Relaxed surfaces of AgGaSe2O8 (C2/m)

Miller indices refer to the conventional cell with roughly a = 8.4 Å, b = 5.5 Å, c = 7.5 Å, beta = 91.1°. A slab's termination, or an adsorbate's site, needn't be the most stable one. Unless it was free, the lattice is the bulk crystal's, which may come from another functional.

A (001) slab (2 Ag, 2 Ga, 16 O and 4 Se atoms), relaxed in r2SCAN with the first 9 atoms held:
24
Lattice="4.886 0 0 1.9003 4.5014 0 0 0 28.3161" pbc="T T F"
O 4.417 1.321 12.274
O 2.935 3.555 12.274
Se 4.499 2.984 12.405
O 5.081 3.37 13.855
Ag 0.262 0.174 14.461
O 2.23 1.479 15.066
Se 2.812 1.865 16.517
O 4.376 1.294 16.648
O 2.894 3.528 16.648
Ag 0.088 0.059 7.381
O 2.038 1.352 7.71
Se 2.559 1.697 9.229
O 4.119 1.107 9.36
O 2.622 3.364 9.36
O 1.701 1.128 10.503
Ga 0.114 0.075 10.908
O 5.31 3.522 11.049
O 1.97 1.306 17.805
Ga 0.382 0.253 18.187
O 5.583 3.703 18.324
O 4.65 1.511 19.511
O 3.201 3.696 19.511
Se 4.769 3.163 19.68
O 5.387 3.573 21.092

A (10-1) slab (4 Ag, 4 Ga, 32 O and 8 Se atoms), relaxed in r2SCAN with the first 16 atoms held:
48
Lattice="5.4016 0 0 0 11.1472 0 0 0 24.7863" pbc="T T F"
Se 2.701 10.576 10.635
Ag 2.701 3.09 11.067
Ga 0 8.663 11.067
Se 2.701 6.75 11.5
O 1.36 7.585 12.044
O 4.041 7.585 12.044
O 2.701 5.275 12.146
O 2.701 10.468 12.282
O 0 9.948 12.504
O 0 3.993 12.641
O 1.34 1.684 12.743
O 4.061 1.684 12.743
Se 0 2.519 13.287
Ga 2.701 0.605 13.719
Ag 0 6.179 13.719
Se 0 9.839 14.152
O 0 3.65 6.844
O 1.342 6.629 7.428
O 4.059 6.629 7.428
O 0 8.97 7.429
Se 0 7.454 7.982
Se 0 3.609 8.439
Ga 2.701 5.655 8.441
Ag 0 0 8.453
O 1.375 4.386 9.1
O 4.026 4.386 9.1
O 0 2.143 9.165
O 0 7.349 9.644
O 2.701 6.88 9.862
O 2.701 0.903 9.987
O 1.364 9.739 10.091
O 4.038 9.739 10.091
O 1.337 10.677 14.696
O 4.065 10.677 14.696
O 0 8.365 14.799
O 0 2.388 14.924
O 2.701 1.919 15.142
O 2.701 7.126 15.621
O 1.325 4.883 15.686
O 4.076 4.883 15.686
Ga 0 3.614 16.345
Se 2.701 5.66 16.347
Ag 2.701 9.268 16.334
Se 2.701 1.815 16.804
O 2.701 0.298 17.357
O 1.359 2.64 17.359
O 4.043 2.64 17.359
O 2.701 5.619 17.943
